Relaxed structures from a DFT study of Al at the coincidence interface of Mo(110) with bcc Ta(110)

They can include metastable forms and reference structures, such as a clean host or a free molecule. Learned potentials proposed many of the starting structures, and made any amorphous part.

A periodic cell (AlMo54Ta32), relaxed in r2SCAN with the first 17 atoms held:
87
Lattice="8.1857 0 0 -2.7286 7.7175 0 -0.6268 1.2572 22.9193" pbc="T T T"
Ta 3.364 1.287 19.558
Ta 6.138 2.074 19.581
Ta 0.764 3.126 19.567
Ta 3.575 4.18 19.581
Ta -1.836 4.964 19.558
Ta 0.819 6.128 19.581
Ta 3.491 6.987 19.611
Ta -2.021 7.843 19.581
Mo 5.173 5.881 21.932
Mo 1.683 8.348 21.932
Mo 3.439 3.192 22.01
Mo 6.141 3.328 22.01
Mo -0.281 5.822 22.01
Mo 2.494 5.797 21.977
Mo -1.053 8.415 22.01
Mo 4.36 8.436 21.977
Mo 0.693 3.268 22.154
Mo 0.422 0.72 1.315
Mo 3.186 0.694 1.299
Mo 5.894 0.719 1.312
Mo -0.531 3.325 1.306
Mo 2.238 3.293 1.31
Mo 4.955 3.3 1.32
Mo -1.409 5.875 1.308
Mo 1.337 5.856 1.316
Mo 4.061 5.865 1.292
Mo 1.33 2.012 3.518
Mo 4.063 2.014 3.517
Mo 6.793 2.007 3.522
Mo 0.428 4.583 3.534
Mo 3.149 4.586 3.529
Mo 5.874 4.59 3.528
Mo -0.487 7.153 3.522
Mo 2.248 7.151 3.521
Mo 4.967 7.159 3.542
Mo 3.143 0.711 5.727
Mo 4.984 3.316 5.727
Mo 1.331 5.871 5.75
Mo 4.067 5.876 5.749
Mo 0.423 0.723 5.751
Mo 5.861 0.742 5.788
Mo -0.486 3.306 5.751
Mo 2.265 3.286 5.789
Mo -1.393 5.873 5.761
Mo 1.309 2.016 7.972
Al 4.065 2.017 7.974
Mo 6.826 2.016 7.978
Mo 0.423 4.595 7.984
Mo 3.143 4.618 7.979
Mo 5.872 4.574 7.986
Mo 2.254 7.136 7.972
Mo -0.463 7.188 7.967
Mo 4.981 7.16 7.985
Mo 0.443 0.71 10.191
Mo 3.145 0.717 10.203
Mo 5.856 0.749 10.161
Mo -0.468 3.296 10.189
Mo 2.269 3.282 10.162
Mo 4.988 3.321 10.219
Mo -1.395 5.87 10.185
Mo 1.31 5.884 10.194
Mo 4.05 5.886 10.188
Mo 5.814 4.497 12.443
Ta 1.431 2.005 12.541
Ta 6.908 1.967 12.475
Ta 4.133 2.114 12.481
Ta 0.312 4.569 12.49
Ta 3.068 4.683 12.48
Ta 4.999 7.052 12.476
Ta 2.206 7.251 12.537
Ta -0.495 7.138 12.587
Ta -1.854 5.183 14.941
Ta 3.397 1.081 14.979
Ta 6.061 2.166 15.035
Ta 0.696 3.158 15.027
Ta 3.574 3.959 15.04
Ta 0.911 5.976 14.971
Ta 3.56 6.92 15.011
Ta -2.059 8.048 14.971
Ta 7.547 1.189 17.287
Ta 2.088 2.154 17.294
Ta 4.856 3.109 17.271
Ta -0.583 4.088 17.267
Ta 2.162 5.05 17.293
Ta 4.887 6.014 17.267
Ta -0.599 6.976 17.276
Ta 2.11 7.922 17.282

A periodic cell (AlMo54Ta32), relaxed in r2SCAN with the first 17 atoms held:
87
Lattice="8.1857 0 0 -2.7286 7.7175 0 -0.6268 1.2572 22.9193" pbc="T T T"
Ta 3.364 1.287 19.558
Ta 6.138 2.074 19.581
Ta 0.764 3.126 19.567
Ta 3.575 4.18 19.581
Ta -1.836 4.964 19.558
Ta 0.819 6.128 19.581
Ta 3.491 6.987 19.611
Ta -2.021 7.843 19.581
Mo 5.173 5.881 21.932
Mo 1.683 8.348 21.932
Mo 3.439 3.192 22.01
Mo 6.141 3.328 22.01
Mo -0.281 5.822 22.01
Mo 2.494 5.797 21.977
Mo -1.053 8.415 22.01
Mo 4.36 8.436 21.977
Mo 0.693 3.268 22.154
Mo 0.412 0.713 1.312
Mo 3.179 0.684 1.301
Mo 5.884 0.712 1.313
Mo -0.537 3.316 1.307
Mo 2.235 3.282 1.313
Mo 4.951 3.292 1.312
Mo 1.333 5.845 1.314
Mo -1.414 5.87 1.316
Mo 4.056 5.858 1.292
Mo 1.319 1.997 3.52
Mo 4.052 1.998 3.524
Mo 6.781 1.989 3.538
Mo 0.416 4.566 3.521
Mo 3.136 4.57 3.542
Mo 5.86 4.568 3.529
Mo -0.501 7.137 3.516
Mo 2.238 7.136 3.523
Mo 4.955 7.141 3.53
Mo 3.15 0.721 5.726
Mo -1.422 5.83 5.725
Mo 0.428 0.688 5.792
Mo 5.864 0.709 5.753
Mo -0.509 3.277 5.752
Mo 2.232 3.278 5.752
Mo 4.956 3.276 5.76
Mo 4.046 5.844 5.752
Mo 1.299 5.864 5.79
Mo 1.304 2.014 7.974
Mo 4.024 1.958 7.982
Mo 6.768 1.988 7.991
Mo 0.415 4.532 7.974
Mo 3.136 4.553 7.992
Mo 5.88 4.584 7.989
Al -0.5 7.134 7.962
Mo 2.255 7.131 7.973
Mo 4.926 7.13 7.975
Mo 0.456 0.66 10.16
Mo 3.143 0.71 10.199
Mo 5.871 0.696 10.198
Mo -0.493 3.264 10.191
Mo 2.218 3.276 10.198
Mo 4.958 3.28 10.213
Mo -1.423 5.827 10.198
Mo 1.261 5.878 10.161
Mo 4.029 5.852 10.191
Ta 6.896 1.918 12.47
Ta 1.415 1.978 12.535
Ta 4.118 2.089 12.487
Ta 0.274 4.542 12.506
Mo 5.786 4.454 12.45
Ta 3.032 4.655 12.472
Ta 4.99 7.003 12.492
Ta 2.187 7.224 12.53
Ta -0.508 7.117 12.577
Ta -1.854 5.187 14.937
Ta 3.402 1.089 14.981
Ta 6.075 2.189 15.035
Ta 0.721 3.157 15.032
Ta 3.584 3.981 15.039
Ta 0.907 5.979 14.966
Ta 3.549 6.945 15.016
Ta -2.057 8.048 14.964
Ta 7.549 1.195 17.287
Ta 2.092 2.158 17.293
Ta 4.859 3.118 17.268
Ta -0.578 4.092 17.268
Ta 2.164 5.054 17.293
Ta 4.887 6.024 17.268
Ta -0.596 6.979 17.275
Ta 2.113 7.929 17.281

A periodic cell (AlMo54Ta32), relaxed in r2SCAN with the first 17 atoms held:
87
Lattice="8.1857 0 0 -2.7286 7.7175 0 -0.6268 1.2572 22.9193" pbc="T T T"
Ta 3.364 1.287 19.558
Ta 6.138 2.074 19.581
Ta 0.764 3.126 19.567
Ta 3.575 4.18 19.581
Ta -1.836 4.964 19.558
Ta 0.819 6.128 19.581
Ta 3.491 6.987 19.611
Ta -2.021 7.843 19.581
Mo 5.173 5.881 21.932
Mo 1.683 8.348 21.932
Mo 3.439 3.192 22.01
Mo 6.141 3.328 22.01
Mo -0.281 5.822 22.01
Mo 2.494 5.797 21.977
Mo -1.053 8.415 22.01
Mo 4.36 8.436 21.977
Mo 0.693 3.268 22.154
Mo 0.417 0.713 1.315
Mo 3.183 0.686 1.293
Mo 5.887 0.713 1.312
Mo -0.532 3.315 1.304
Mo 2.237 3.285 1.311
Mo 4.954 3.293 1.32
Mo 1.332 5.848 1.315
Mo -1.413 5.869 1.314
Mo 4.054 5.86 1.29
Mo 1.323 2 3.532
Mo 4.053 1.997 3.523
Mo 6.784 1.994 3.523
Mo 0.42 4.571 3.52
Mo 3.141 4.572 3.528
Mo 5.865 4.573 3.522
Mo -0.495 7.142 3.521
Mo 2.242 7.137 3.536
Mo 4.96 7.145 3.528
Mo 0.417 0.711 5.75
Mo 5.867 0.705 5.749
Mo 4.952 3.265 5.728
Mo -1.392 5.87 5.727
Mo 1.326 5.86 5.748
Mo 3.143 0.709 5.761
Mo -0.518 3.298 5.787
Mo 2.231 3.278 5.75
Mo 4.072 5.839 5.787
Mo 1.325 1.99 7.983
Mo 4.061 2.008 7.979
Mo 6.79 1.959 7.976
Mo 0.437 4.569 7.974
Mo 3.105 4.562 7.976
Al 5.865 4.56 7.974
Mo -0.509 7.119 7.966
Mo 2.228 7.139 7.982
Mo 4.955 7.162 7.975
Mo 0.43 0.686 10.19
Mo 3.139 0.703 10.187
Mo 5.873 0.696 10.194
Mo -0.52 3.291 10.153
Mo 2.218 3.278 10.194
Mo 4.953 3.272 10.222
Mo 4.068 5.832 10.153
Mo -1.401 5.857 10.199
Mo 1.296 5.861 10.192
Mo 5.785 4.447 12.446
Ta 6.892 1.915 12.478
Ta 1.401 1.982 12.522
Ta 4.109 2.075 12.483
Ta 0.269 4.543 12.506
Ta 3.031 4.647 12.48
Ta 4.993 6.997 12.494
Ta 2.198 7.21 12.517
Ta -0.502 7.125 12.584
Ta -1.844 5.201 14.934
Ta 3.403 1.089 14.98
Ta 6.072 2.201 15.033
Ta 0.725 3.167 15.028
Ta 3.598 3.982 15.037
Ta 0.92 5.981 14.97
Ta 3.557 6.952 15.013
Ta -2.056 8.06 14.969
Ta 7.551 1.199 17.287
Ta 2.094 2.161 17.293
Ta 4.862 3.121 17.268
Ta -0.574 4.097 17.269
Ta 2.169 5.058 17.293
Ta 4.893 6.026 17.268
Ta -0.593 6.983 17.274
Ta 2.116 7.932 17.279

A periodic cell (AlMo54Ta32), relaxed in r2SCAN with the first 17 atoms held:
87
Lattice="8.1857 0 0 -2.7286 7.7175 0 -0.6268 1.2572 22.9193" pbc="T T T"
Ta 3.364 1.287 19.558
Ta 6.138 2.074 19.581
Ta 0.764 3.126 19.567
Ta 3.575 4.18 19.581
Ta -1.836 4.964 19.558
Ta 0.819 6.128 19.581
Ta 3.491 6.987 19.611
Ta -2.021 7.843 19.581
Mo 5.173 5.881 21.932
Mo 1.683 8.348 21.932
Mo 3.439 3.192 22.01
Mo 6.141 3.328 22.01
Mo -0.281 5.822 22.01
Mo 2.494 5.797 21.977
Mo -1.053 8.415 22.01
Mo 4.36 8.436 21.977
Mo 0.693 3.268 22.154
Mo 3.207 0.726 1.298
Mo 0.44 0.751 1.315
Mo 5.914 0.753 1.311
Mo 2.26 3.322 1.309
Mo 4.977 3.333 1.316
Mo -0.509 3.355 1.3
Mo -1.384 5.908 1.316
Mo 1.362 5.885 1.313
Mo 4.083 5.897 1.284
Mo 1.368 2.06 3.515
Mo 4.097 2.063 3.52
Mo 6.823 2.059 3.526
Mo 0.462 4.635 3.522
Mo 3.186 4.633 3.53
Mo 5.91 4.638 3.526
Mo -0.452 7.204 3.519
Mo 2.282 7.202 3.519
Mo 5.005 7.207 3.533
Mo 0.477 0.8 5.757
Mo 3.208 0.802 5.754
Mo 5.933 0.803 5.758
Mo -0.43 3.373 5.755
Mo 2.299 3.375 5.758
Mo 5.025 3.374 5.756
Mo -1.34 5.947 5.757
Mo 1.387 5.948 5.756
Mo 4.112 5.95 5.753
Mo 1.399 2.111 7.996
Mo 4.126 2.102 7.972
Mo 6.861 2.102 7.978
Mo 0.503 4.681 7.977
Mo 3.214 4.68 7.98
Mo 5.951 4.685 7.962
Mo -0.41 7.263 7.963
Mo 2.315 7.25 7.996
Mo 5.037 7.265 7.979
Mo 5.043 3.398 10.14
Mo -1.286 6.022 10.123
Mo 0.522 0.847 10.204
Mo 3.244 0.855 10.207
Mo 5.964 0.864 10.211
Mo -0.389 3.426 10.213
Mo 2.345 3.421 10.21
Mo 1.415 6.003 10.205
Mo 4.151 6.002 10.213
Al 5.971 4.712 12.158
Ta 7.032 2.218 12.536
Ta 0.478 4.663 12.494
Ta 3.265 4.878 12.536
Ta 5.032 7.238 12.486
Ta 1.572 2.111 12.568
Ta 4.296 2.338 12.572
Ta -0.452 7.199 12.572
Ta 2.26 7.413 12.564
Ta 6.183 4.982 14.828
Ta 3.376 1.059 14.973
Ta 0.567 3.115 15.04
Ta 0.814 5.971 14.984
Ta 3.56 6.787 15.028
Ta -2.036 7.954 14.986
Ta 6.055 1.963 15.066
Ta 3.387 3.891 15.07
Ta 7.536 1.132 17.291
Ta 2.058 2.122 17.304
Ta 4.827 3.07 17.304
Ta -0.65 4.06 17.26
Ta 2.109 5.023 17.296
Ta 4.886 5.941 17.259
Ta -0.627 6.943 17.286
Ta 2.087 7.892 17.288

A periodic cell (AlMo54Ta32), relaxed in r2SCAN with the first 17 atoms held:
87
Lattice="8.1857 0 0 -2.7286 7.7175 0 -0.6268 1.2572 22.9193" pbc="T T T"
Ta 3.364 1.287 19.558
Ta 6.138 2.074 19.581
Ta 0.764 3.126 19.567
Ta 3.575 4.18 19.581
Ta -1.836 4.964 19.558
Ta 0.819 6.128 19.581
Ta 3.491 6.987 19.611
Ta -2.021 7.843 19.581
Mo 5.173 5.881 21.932
Mo 1.683 8.348 21.932
Mo 3.439 3.192 22.01
Mo 6.141 3.328 22.01
Mo -0.281 5.822 22.01
Mo 2.494 5.797 21.977
Mo -1.053 8.415 22.01
Mo 4.36 8.436 21.977
Mo 0.693 3.268 22.154
Mo 0.416 0.723 1.313
Mo 3.185 0.693 1.302
Mo 5.889 0.72 1.304
Mo -0.531 3.325 1.303
Mo 2.237 3.291 1.31
Mo 4.956 3.3 1.321
Mo -1.411 5.878 1.315
Mo 1.336 5.854 1.313
Mo 4.055 5.867 1.291
Mo 1.332 2.007 3.519
Mo 4.054 2.016 3.533
Mo 6.784 2.007 3.526
Mo 0.42 4.585 3.518
Mo 3.15 4.582 3.529
Mo 5.866 4.586 3.525
Mo -0.496 7.156 3.516
Mo 2.243 7.154 3.527
Mo 4.969 7.154 3.542
Mo -0.504 3.284 5.724
Mo 4.967 3.294 5.75
Mo 1.341 5.89 5.724
Mo 4.056 5.878 5.749
Mo 0.413 0.725 5.751
Mo 3.154 0.728 5.754
Mo 5.875 0.727 5.759
Mo 2.216 3.314 5.787
Mo -1.379 5.859 5.789
Mo 1.34 1.987 7.973
Mo 4.058 2.007 7.981
Mo 6.798 2.034 7.986
Al 0.417 4.586 7.969
Mo 3.178 4.585 7.977
Mo 5.845 4.593 7.975
Mo 2.224 7.139 7.977
Mo -0.497 7.188 7.963
Mo 4.966 7.163 7.985
Mo 0.438 0.711 10.191
Mo 3.153 0.73 10.191
Mo 5.882 0.727 10.195
Mo -0.488 3.284 10.202
Mo 2.198 3.33 10.162
Mo 4.971 3.313 10.206
Mo -1.366 5.848 10.15
Mo 1.315 5.896 10.202
Mo 4.044 5.886 10.187
Mo 5.796 4.492 12.434
Ta 1.422 2.006 12.536
Ta 6.9 1.962 12.493
Ta 4.117 2.116 12.462
Ta 0.286 4.568 12.509
Ta 3.048 4.686 12.482
Ta 5.005 7.04 12.473
Ta -0.492 7.144 12.573
Ta 2.208 7.256 12.55
Ta -1.848 5.185 14.93
Ta 3.405 1.092 14.976
Ta 6.068 2.173 15.042
Ta 0.715 3.16 15.03
Ta 3.585 3.966 15.037
Ta 0.915 5.987 14.971
Ta 3.57 6.925 15.015
Ta -2.046 8.05 14.967
Ta 7.553 1.191 17.289
Ta 2.093 2.156 17.293
Ta 4.859 3.113 17.269
Ta -0.578 4.09 17.267
Ta 2.166 5.053 17.293
Ta 4.893 6.019 17.266
Ta -0.594 6.979 17.275
Ta 2.113 7.926 17.281

A periodic cell (AlMo54Ta32), relaxed in r2SCAN with the first 17 atoms held:
87
Lattice="8.1857 0 0 -2.7286 7.7175 0 -0.6268 1.2572 22.9193" pbc="T T T"
Ta 3.364 1.287 19.558
Ta 6.138 2.074 19.581
Ta 0.764 3.126 19.567
Ta 3.575 4.18 19.581
Ta -1.836 4.964 19.558
Ta 0.819 6.128 19.581
Ta 3.491 6.987 19.611
Ta -2.021 7.843 19.581
Mo 5.173 5.881 21.932
Mo 1.683 8.348 21.932
Mo 3.439 3.192 22.01
Mo 6.141 3.328 22.01
Mo -0.281 5.822 22.01
Mo 2.494 5.797 21.977
Mo -1.053 8.415 22.01
Mo 4.36 8.436 21.977
Mo 0.693 3.268 22.154
Mo 0.418 0.719 1.312
Mo 3.182 0.692 1.302
Mo 5.889 0.718 1.311
Mo -0.529 3.32 1.305
Mo 2.239 3.29 1.303
Mo 4.955 3.299 1.32
Mo -1.408 5.874 1.314
Mo 1.338 5.852 1.313
Mo 4.059 5.864 1.29
Mo 1.331 2.007 3.522
Mo 4.062 2.005 3.533
Mo 6.783 2.005 3.522
Mo 0.418 4.582 3.533
Mo 3.148 4.577 3.53
Mo 5.873 4.577 3.525
Mo -0.488 7.147 3.515
Mo 2.239 7.149 3.523
Mo 4.967 7.15 3.526
Mo 0.431 0.735 5.724
Mo -0.486 3.292 5.749
Mo 4.963 3.29 5.748
Mo 4.046 5.847 5.723
Mo 1.33 5.858 5.75
Mo 3.15 0.724 5.753
Mo 5.895 0.703 5.786
Mo 2.239 3.293 5.759
Mo -1.416 5.881 5.788
Mo 1.315 1.984 7.977
Mo 4.051 2.004 7.981
Mo 6.775 2.032 7.975
Mo 0.422 4.577 7.983
Mo 3.161 4.595 7.986
Mo 5.891 4.551 7.974
Mo 2.209 7.149 7.971
Al 4.967 7.149 7.968
Mo -0.459 7.152 7.962
Mo -1.433 5.887 10.149
Mo 0.448 0.713 10.2
Mo 3.15 0.724 10.191
Mo 5.918 0.69 10.159
Mo -0.474 3.285 10.186
Mo 2.233 3.295 10.196
Mo 4.975 3.301 10.204
Mo 1.304 5.874 10.192
Mo 4.037 5.86 10.199
Mo 5.809 4.471 12.433
Ta 6.911 1.945 12.475
Ta 4.132 2.094 12.46
Ta 0.292 4.569 12.487
Ta 3.056 4.666 12.496
Ta 4.998 7.021 12.494
Ta 2.203 7.238 12.53
Ta 1.427 2.006 12.552
Ta -0.498 7.14 12.575
Ta -1.856 5.189 14.93
Ta 3.403 1.093 14.977
Ta 6.064 2.185 15.032
Ta 0.704 3.169 15.031
Ta 3.58 3.974 15.045
Ta 0.904 5.987 14.968
Ta 3.549 6.94 15.014
Ta -2.053 8.056 14.968
Ta 7.549 1.196 17.286
Ta 2.092 2.158 17.294
Ta 4.858 3.115 17.268
Ta -0.581 4.094 17.266
Ta 2.161 5.056 17.293
Ta 4.888 6.022 17.266
Ta -0.598 6.982 17.274
Ta 2.11 7.929 17.279

A periodic cell (AlMo54Ta32), relaxed in r2SCAN with the first 17 atoms held:
87
Lattice="8.1857 0 0 -2.7286 7.7175 0 -0.6268 1.2572 22.9193" pbc="T T T"
Ta 3.364 1.287 19.558
Ta 6.138 2.074 19.581
Ta 0.764 3.126 19.567
Ta 3.575 4.18 19.581
Ta -1.836 4.964 19.558
Ta 0.819 6.128 19.581
Ta 3.491 6.987 19.611
Ta -2.021 7.843 19.581
Mo 5.173 5.881 21.932
Mo 1.683 8.348 21.932
Mo 3.439 3.192 22.01
Mo 6.141 3.328 22.01
Mo -0.281 5.822 22.01
Mo 2.494 5.797 21.977
Mo -1.053 8.415 22.01
Mo 4.36 8.436 21.977
Mo 0.693 3.268 22.154
Mo 0.419 0.719 1.312
Mo 3.186 0.689 1.3
Mo 5.892 0.717 1.312
Mo -0.532 3.322 1.303
Mo 2.237 3.287 1.31
Mo 4.953 3.298 1.321
Mo -1.412 5.875 1.316
Mo 1.338 5.85 1.315
Mo 4.058 5.864 1.283
Mo 1.332 2.003 3.518
Mo 4.062 2.005 3.52
Mo 6.784 2.002 3.522
Mo 0.419 4.581 3.52
Mo 3.15 4.579 3.531
Mo 5.873 4.577 3.537
Mo -0.489 7.145 3.516
Mo 2.24 7.149 3.537
Mo 4.967 7.148 3.532
Mo 0.407 0.699 5.726
Mo 5.876 0.711 5.75
Mo 2.251 3.308 5.724
Mo 4.968 3.293 5.749
Mo 1.336 5.864 5.75
Mo 3.131 0.729 5.791
Mo -0.471 3.278 5.786
Mo -1.401 5.862 5.752
Mo 4.059 5.862 5.76
Al 1.331 2.003 7.967
Mo 4.089 1.997 7.969
Mo 6.757 2.002 7.975
Mo 0.411 4.606 7.973
Mo 3.136 4.55 7.985
Mo 5.877 4.581 7.989
Mo -0.475 7.123 7.963
Mo 2.245 7.144 7.983
Mo 4.987 7.168 7.981
Mo 0.433 0.683 10.2
Mo 3.119 0.736 10.157
Mo 5.883 0.706 10.195
Mo -0.442 3.253 10.153
Mo 2.245 3.297 10.207
Mo 4.976 3.293 10.207
Mo -1.401 5.854 10.189
Mo 1.308 5.869 10.193
Mo 4.046 5.865 10.19
Mo 5.817 4.458 12.421
Ta 6.91 1.924 12.477
Ta 1.428 1.992 12.54
Ta 4.128 2.091 12.469
Ta 0.294 4.552 12.499
Ta 3.055 4.661 12.5
Ta 4.996 7.008 12.505
Ta 2.197 7.229 12.52
Ta -0.499 7.128 12.576
Ta -1.854 5.19 14.932
Ta 3.404 1.092 14.976
Ta 6.067 2.188 15.031
Ta 0.71 3.166 15.028
Ta 3.585 3.974 15.047
Ta 0.907 5.984 14.969
Ta 3.549 6.944 15.02
Ta -2.056 8.051 14.968
Ta 7.549 1.196 17.286
Ta 2.092 2.16 17.292
Ta 4.861 3.116 17.267
Ta -0.578 4.095 17.266
Ta 2.163 5.057 17.295
Ta 4.891 6.022 17.267
Ta -0.597 6.981 17.274
Ta 2.113 7.931 17.279

A periodic cell (AlMo54Ta32), relaxed in r2SCAN with the first 17 atoms held:
87
Lattice="8.1857 0 0 -2.7286 7.7175 0 -0.6268 1.2572 22.9193" pbc="T T T"
Ta 3.364 1.287 19.558
Ta 6.138 2.074 19.581
Ta 0.764 3.126 19.567
Ta 3.575 4.18 19.581
Ta -1.836 4.964 19.558
Ta 0.819 6.128 19.581
Ta 3.491 6.987 19.611
Ta -2.021 7.843 19.581
Mo 5.173 5.881 21.932
Mo 1.683 8.348 21.932
Mo 3.439 3.192 22.01
Mo 6.141 3.328 22.01
Mo -0.281 5.822 22.01
Mo 2.494 5.797 21.977
Mo -1.053 8.415 22.01
Mo 4.36 8.436 21.977
Mo 0.693 3.268 22.154
Mo 0.418 0.721 1.313
Mo 3.185 0.694 1.303
Mo 5.892 0.719 1.306
Mo -0.53 3.323 1.304
Mo 2.236 3.292 1.305
Mo 4.955 3.3 1.319
Mo -1.409 5.877 1.316
Mo 1.337 5.854 1.314
Mo 4.058 5.866 1.291
Mo 1.333 2.007 3.525
Mo 4.058 2.011 3.519
Mo 6.785 2.009 3.529
Mo 0.423 4.583 3.527
Mo 3.151 4.582 3.534
Mo 5.872 4.585 3.529
Mo -0.492 7.151 3.522
Mo 2.241 7.152 3.529
Mo 4.966 7.155 3.534
Mo 0.418 0.729 5.755
Mo 3.153 0.727 5.76
Mo 5.882 0.72 5.771
Mo -0.487 3.294 5.754
Mo 2.235 3.302 5.773
Mo 4.968 3.296 5.758
Mo -1.397 5.871 5.758
Mo 1.336 5.869 5.754
Mo 4.055 5.871 5.753
Mo -0.477 7.17 7.949
Mo 1.336 2.013 7.977
Mo 4.058 2.009 7.982
Mo 6.785 2.009 7.981
Mo 0.396 4.605 8.02
Mo 3.147 4.579 7.983
Mo 5.865 4.567 7.954
Mo 4.996 7.14 8.02
Mo 2.241 7.161 7.977
Mo 0.434 0.738 10.18
Mo 3.14 0.71 10.196
Mo 5.886 0.734 10.197
Mo -0.464 3.266 10.175
Mo 2.246 3.307 10.197
Mo 4.994 3.334 10.213
Al -1.404 5.859 10.223
Mo 1.338 5.887 10.182
Mo 4.02 5.882 10.174
Ta 0.281 4.6 12.445
Ta 5.036 7.031 12.432
Ta 1.437 2.034 12.549
Ta 6.913 1.951 12.503
Ta 4.13 2.11 12.49
Mo 5.794 4.465 12.462
Ta 3.051 4.68 12.504
Ta 2.231 7.265 12.546
Ta -0.463 7.184 12.594
Ta -1.857 5.184 14.933
Ta 3.408 1.101 15.002
Ta 6.058 2.166 15.048
Ta 0.684 3.179 15.014
Ta 0.906 5.997 14.955
Ta 3.581 6.919 14.999
Ta -2.039 8.055 14.954
Ta 3.567 3.959 15.051
Ta 7.553 1.187 17.285
Ta 2.085 2.163 17.298
Ta 4.856 3.113 17.274
Ta -0.583 4.093 17.264
Ta 2.156 5.056 17.291
Ta 4.891 6.018 17.263
Ta -0.594 6.983 17.273
Ta 2.12 7.924 17.283

A slab (AlMo54Ta32), relaxed in r2SCAN with the first 17 atoms held:
87
Lattice="8.1857 0 0 -2.7286 7.7175 0 0 0 35.09" pbc="T T F"
Ta 0.708 0.125 13.314
Ta 3.364 1.287 13.292
Ta 6.138 2.074 13.314
Ta 0.764 3.126 13.301
Ta 3.575 4.18 13.314
Ta 6.35 4.964 13.292
Ta 0.819 6.128 13.314
Ta 3.491 6.987 13.344
Mo 4.412 0.63 15.666
Mo 1.676 0.697 15.743
Mo 7.089 0.718 15.71
Mo 3.439 3.192 15.743
Mo 6.141 3.328 15.743
Mo -0.281 5.822 15.743
Mo 2.494 5.797 15.71
Mo 5.173 5.881 15.666
Mo 0.693 3.268 15.888
Ta 4.87 0.215 6.508
Ta 7.596 1.196 6.509
Ta 2.14 2.146 6.512
Ta 4.862 3.118 6.508
Ta -0.603 4.088 6.508
Ta 2.13 5.037 6.511
Ta 4.853 6.017 6.506
Ta -0.597 6.976 6.508
Ta 0.762 0.216 8.709
Ta 3.49 1.193 8.712
Ta 6.221 2.143 8.708
Ta 0.769 3.117 8.717
Ta 3.501 4.09 8.711
Ta 6.233 5.042 8.708
Ta 0.776 6.018 8.71
Ta 3.498 6.975 8.706
Ta 4.85 0.234 11.01
Ta 7.581 1.181 11.013
Ta 2.122 2.161 11.03
Ta 4.866 3.119 11.015
Ta -0.585 4.075 11.019
Ta 2.135 5.059 11.021
Ta 4.873 6.005 11.006
Ta -0.598 6.973 11.014
Mo 2.558 1.949 17.947
Mo 3.431 7.12 17.941
Mo -0.208 1.977 17.966
Mo 5.263 1.974 17.961
Mo 1.61 4.548 17.962
Mo -1.162 4.579 17.954
Mo 4.326 4.554 17.968
Mo -2.037 7.134 17.963
Mo 0.709 7.109 17.965
Mo 1.608 0.687 20.172
Mo 4.341 0.689 20.174
Mo 7.068 0.692 20.184
Mo 0.703 3.262 20.17
Mo 3.432 3.268 20.172
Mo 6.157 3.262 20.177
Mo -0.207 5.838 20.174
Mo 2.521 5.837 20.184
Mo 5.243 5.839 20.18
Mo -0.212 1.975 22.41
Mo 2.521 1.977 22.413
Mo 5.249 1.98 22.408
Mo -1.117 4.551 22.409
Mo 1.611 4.555 22.41
Mo 4.342 4.552 22.408
Mo -2.028 7.12 22.408
Mo 0.701 7.123 22.408
Mo 3.429 7.124 22.409
Mo 1.619 0.703 24.639
Mo 7.069 0.704 24.643
Mo 3.424 3.254 24.639
Mo 6.158 3.257 24.642
Mo -0.201 5.842 24.643
Mo 2.511 5.832 24.643
Mo 5.248 5.839 24.648
Mo 4.355 0.682 24.658
Mo 0.687 3.276 24.658
Mo 2.524 1.978 26.749
Mo -0.226 1.994 26.78
Mo 5.266 1.966 26.784
Mo 4.309 4.503 26.771
Mo -1.142 4.572 26.846
Mo 1.594 4.566 26.782
Mo 0.719 7.111 26.786
Mo 3.451 7.108 26.848
Mo -1.996 7.174 26.772
Al 5.245 5.841 28.732
